Relaxed point defects in Ag2HgGeTe2S2 (C2)

Each is one defect in a periodic cell, named by the atoms that it adds and removes. Nearby atoms may have rearranged, and its site needn't be the most stable one. Unless it was free, the lattice is the bulk crystal's, which may come from another functional.

Ge in place of one Te atom (Ag12Ge7Hg6S12Te11, charge -1, atomic moments summing to 0.7 μB), loosely relaxed in r2SCAN+rVV10:
48
Lattice="4.1327 -8.8929 5.4029 4.1327 8.8929 5.4029 -5.0205 0 10.7058" pbc="T T T"
S 0.427 -1.568 1.732
Ag 1.68 -2.659 3.596
Ag 1.673 3.002 3.718
Ge 0.165 0.968 4.464
Hg 4.011 5.503 5.265
Hg 4.029 -0.215 5.426
Hg 4.126 -6.236 5.472
Te 1.496 -1.136 5.896
Te 1.813 4.119 6.279
Ag -0.49 0.675 7.14
S -1.963 -1.463 7.339
S 4.598 -4.561 7.437
S 4.7 1.543 7.352
Ge 2.703 -3.277 7.924
Ge 2.916 2.647 8.139
Ge 2.98 8.582 8.132
S 1.199 1.451 8.905
S 1.199 -4.612 8.998
Ag -0.776 -3.011 8.957
Ag -0.825 3.008 8.967
Ag 5.745 0.133 9.134
Te 3.887 -1.83 9.865
Te -2.835 1.187 9.875
Te 3.935 4.238 9.951
Hg 1.674 5.718 10.672
Hg 2.118 -6.608 10.762
Hg 1.738 -0.415 10.846
Te -0.59 -1.781 11.546
Te -0.532 4.198 11.498
Te 6.03 1.21 11.683
Ag -2.598 -0.008 12.43
Ag 4.003 -2.806 12.505
Ag 4.14 3.193 12.537
S 2.088 -4.432 12.736
S 2.226 1.473 12.675
Ge 0.433 2.624 13.349
Ge 0.311 8.514 13.412
Ge 0.339 -3.276 13.477
S -1.357 1.487 14.034
S 5.239 -1.436 14.185
S -1.46 -4.363 14.253
Ag 3.23 0.121 14.534
Te 1.317 4.159 15.268
Te 1.243 -1.695 15.37
Te 3.638 1.306 16.997
Ag 1.524 -3.032 17.823
Ag 1.672 3.121 17.877
S 2.653 -1.526 19.504

Ge in place of one Ag atom (Ag11Ge7Hg6S12Te12, charge +3), loosely relaxed in r2SCAN+rVV10:
48
Lattice="4.1327 -8.8929 5.4029 4.1327 8.8929 5.4029 -5.0205 0 10.7058" pbc="T T T"
S 0.817 -1.319 1.917
Ag 1.717 3.017 3.644
Ag 1.653 -2.794 3.709
Te -0.244 1.277 4.588
Hg 4.117 -6.08 5.583
Hg 4.241 -0.643 5.766
Te 1.91 4.192 6.191
Te 1.822 -1.791 6.319
Ag -0.043 0.146 7.116
S -1.977 -1.476 7.296
S 4.611 1.456 7.32
S 4.694 -4.343 7.417
Ge 2.862 2.635 8.058
Ge 2.979 8.706 8.069
Ge 2.801 -3.356 8.15
S 1.004 1.617 8.804
S 1.017 -4.513 8.856
Ag -1.096 -3.086 8.919
Ag 5.629 0.034 9.105
Ag -0.749 3.451 9.082
Te -2.756 1.338 9.911
Te 3.866 4.217 9.892
Te 3.781 -1.848 10.038
Hg 1.686 -0.172 10.565
Hg 1.551 -6.326 10.702
Hg 1.617 5.596 10.737
Te -0.559 -1.867 11.427
Te 6.065 1.248 11.58
Te -0.697 4.347 11.668
Ge -2.351 -0.05 12.128
Ag 4.072 3.085 12.417
Ag 4.074 -2.949 12.637
S 2.153 1.406 12.601
S 2.02 -4.449 12.675
Ge 0.341 2.534 13.223
Ge 0.371 8.492 13.463
Ge 0.362 -3.295 13.594
S -1.541 1.236 13.855
S 5.394 -1.459 14.162
S -1.433 -4.409 14.264
Ag 3.569 0.298 14.391
Te 1.48 -1.596 15.223
Te 1.304 3.84 15.281
Hg -0.902 5.397 15.794
Te 3.475 1.185 17.076
Ag 1.449 -2.522 17.845
Ag 1.553 3.062 18.005
S 2.734 -1.447 19.722

Ge in place of one Ag atom (Ag11Ge7Hg6S12Te12, charge +1), loosely relaxed in r2SCAN+rVV10:
48
Lattice="4.1327 -8.8929 5.4029 4.1327 8.8929 5.4029 -5.0205 0 10.7058" pbc="T T T"
Ag 1.618 -2.766 3.649
Ag 1.857 3.101 3.557
Te -0.165 1.156 4.356
Hg 4.154 -6.251 5.452
Hg 4.165 -0.348 5.453
Te 1.878 -1.725 6.221
Te 1.745 4.042 6.213
Ag -0.054 0.229 7.003
S 4.501 7.139 7.15
S -1.969 -1.439 7.239
S 4.664 -4.415 7.342
S 4.646 1.505 7.317
Ge 2.859 8.437 8.001
Ge 2.869 -3.291 8.083
Ge 2.847 2.592 8.088
S 1.036 1.501 8.842
S 1.105 -4.412 8.894
Ag -0.79 -2.724 8.998
Ag 5.777 0.142 9.065
Ag -0.879 3.217 9.051
Te 3.82 -1.717 9.943
Te 3.865 4.177 9.894
Te -2.75 1.143 10.013
Hg 1.693 -6.368 10.697
Hg 1.62 5.587 10.724
Hg 1.612 -0.23 10.785
Te -0.681 -1.69 11.637
Te 6.039 1.202 11.617
Te -0.593 4.198 11.646
Ag 4.026 -2.88 12.482
Ag 4.212 3.188 12.468
Ge -2.747 -0.062 12.629
S 2.03 -4.451 12.665
S 2.288 1.511 12.676
Ge 0.537 2.655 13.428
Ge 0.314 -3.292 13.517
Ge 0.371 8.493 13.476
S 5.197 -1.511 14.206
S -1.22 1.496 14.152
S -1.45 -4.433 14.253
Ag 3.381 0.244 14.517
Te 1.398 -1.697 15.26
Te 1.424 4.253 15.287
Hg -1.057 5.279 15.874
Te 3.549 1.255 17.092
Ag 1.56 -2.769 17.809
Ag 1.56 3.151 17.85
S 2.711 -1.505 19.616

Ge in place of one Ag atom (Ag11Ge7Hg6S12Te12, charge +2, atomic moments summing to 0.7 μB), relaxed in r2SCAN+rVV10:
48
Lattice="4.1327 -8.8929 5.4029 4.1327 8.8929 5.4029 -5.0205 0 10.7058" pbc="T T T"
S 0.546 -1.574 1.852
Ag 1.754 2.999 3.603
Ag 1.633 -2.777 3.727
Te -0.225 1.192 4.488
Hg 4.172 -6.176 5.516
Hg 4.217 -0.475 5.601
Te 1.862 4.116 6.192
Te 1.865 -1.742 6.295
Ag -0.062 0.182 7.086
S -1.99 -1.459 7.235
S 4.644 1.48 7.335
S 4.703 -4.383 7.386
Ge 2.901 8.555 8.036
Ge 2.857 -3.329 8.12
Ge 2.861 2.61 8.078
S 1.027 1.557 8.832
S 1.08 -4.474 8.863
Ag -0.92 -2.928 8.888
Ag 5.69 0.048 9.091
Ag -0.76 3.375 9.068
Te -2.73 1.261 9.897
Te 3.843 4.21 9.897
Te 3.787 -1.793 10.015
Hg 1.601 -6.363 10.687
Hg 1.622 -0.224 10.701
Hg 1.576 5.58 10.711
Te -0.636 -1.816 11.498
Te 6.074 1.227 11.59
Te -0.68 4.279 11.675
Ge -2.513 -0.03 12.347
Ag 4.158 3.136 12.427
Ag 4.056 -2.985 12.57
S 2.204 1.492 12.622
S 2.008 -4.477 12.67
Ge 0.429 2.617 13.347
Ge 0.361 8.496 13.445
Ge 0.332 -3.305 13.551
S -1.332 1.375 14.076
S 5.258 -1.48 14.172
S -1.448 -4.415 14.276
Ag 3.473 0.314 14.422
Te 1.454 -1.643 15.21
Te 1.388 4.073 15.296
Hg -0.933 5.425 15.937
Te 3.479 1.217 17.064
Ag 1.469 -2.592 17.801
Ag 1.557 3.129 17.936
S 2.725 -1.484 19.653

Ge in place of one Hg atom (Ag12Ge7Hg5S12Te12, charge +2), relaxed in r2SCAN+rVV10:
48
Lattice="4.1327 -8.8929 5.4029 4.1327 8.8929 5.4029 -5.0205 0 10.7058" pbc="T T T"
S 0.55 -1.485 1.864
Ag 1.768 3.137 3.572
Ag 1.584 -2.785 3.715
Te -0.224 1.303 4.487
Ge 4.111 -5.936 5.408
Hg 4.106 -0.343 5.418
Hg 4.119 5.5 5.42
Te 1.797 -1.68 6.226
Te 1.834 4.127 6.205
Ag -0.171 0.308 7.052
S 4.634 -4.523 7.174
S -2.049 -1.364 7.368
S 4.594 1.45 7.352
Ge 2.766 -3.318 7.989
Ge 2.797 2.562 8.082
Ge 2.971 8.583 8.065
S 1.063 -4.491 8.795
S 1.056 1.409 8.895
Ag -0.891 -2.871 8.966
Ag -0.775 3.138 9.11
Ag 5.715 0.152 9.158
Te 3.884 -1.887 9.886
Te -2.984 1.442 9.948
Te 3.786 4.21 9.868
Hg 1.614 -6.287 10.786
Hg 1.602 -0.503 10.78
Hg 1.61 5.681 10.788
Te -0.69 -1.904 11.627
Te 6.192 1.427 11.56
Te -0.58 4.201 11.655
Ag -2.502 0.151 12.336
Ag 4.009 3.126 12.403
Ag 4.112 -2.871 12.531
S 2.155 1.413 12.625
S 2.143 -4.478 12.737
Ge 0.41 2.558 13.445
Ge 0.429 -3.312 13.54
Ge 0.233 8.579 13.465
S 5.267 -1.379 14.151
S -1.386 1.436 14.159
S -1.435 -4.525 14.347
Ag 3.395 0.294 14.451
Te 1.399 -1.666 15.297
Te 1.379 4.136 15.311
Te 3.441 1.281 17.026
Ag 1.629 -2.792 17.796
Ag 1.47 3.123 17.935
S 2.655 -1.494 19.655

Ge in place of one Hg atom (Ag12Ge7Hg5S12Te12, charge +1, atomic moments summing to 0.7 μB), loosely relaxed in r2SCAN+rVV10:
48
Lattice="4.1327 -8.8929 5.4029 4.1327 8.8929 5.4029 -5.0205 0 10.7058" pbc="T T T"
S 0.516 -1.501 1.898
Ag 1.73 3.136 3.573
Ag 1.619 -2.762 3.724
Te -0.257 1.269 4.472
Ge 4.083 -5.967 5.391
Hg 4.11 -0.371 5.426
Hg 4.119 5.522 5.417
Te 1.85 4.13 6.219
Te 1.82 -1.689 6.27
Ag -0.144 0.288 7.05
S 4.643 -4.436 7.248
S -2.016 -1.426 7.295
S 4.62 1.464 7.336
Ge 2.81 -3.305 8.051
Ge 2.836 2.585 8.084
Ge 2.895 8.518 8.102
S 1.075 -4.467 8.826
S 1.072 1.457 8.869
Ag -0.881 -2.848 8.984
Ag 5.773 0.171 9.123
Ag -0.83 3.129 9.06
Te 3.872 -1.8 9.909
Te -2.896 1.313 9.902
Te 3.84 4.191 9.889
Hg 1.607 -6.288 10.779
Hg 1.604 -0.407 10.763
Hg 1.611 5.595 10.791
Te -0.668 -1.799 11.594
Te 6.08 1.262 11.645
Te -0.625 4.171 11.636
Ag -2.567 0.164 12.392
Ag 4.058 3.109 12.447
Ag 4.117 -2.852 12.52
S 2.137 1.455 12.645
S 2.139 -4.448 12.688
Ge 0.301 8.539 13.448
Ge 0.401 -3.285 13.459
Ge 0.375 2.576 13.451
S -1.429 -4.413 14.24
S 5.22 -1.457 14.248
S -1.408 1.449 14.186
Ag 3.372 0.281 14.45
Te 1.38 -1.671 15.251
Te 1.366 4.144 15.293
Te 3.464 1.255 17.041
Ag 1.611 -2.778 17.787
Ag 1.504 3.13 17.927
S 2.686 -1.502 19.628
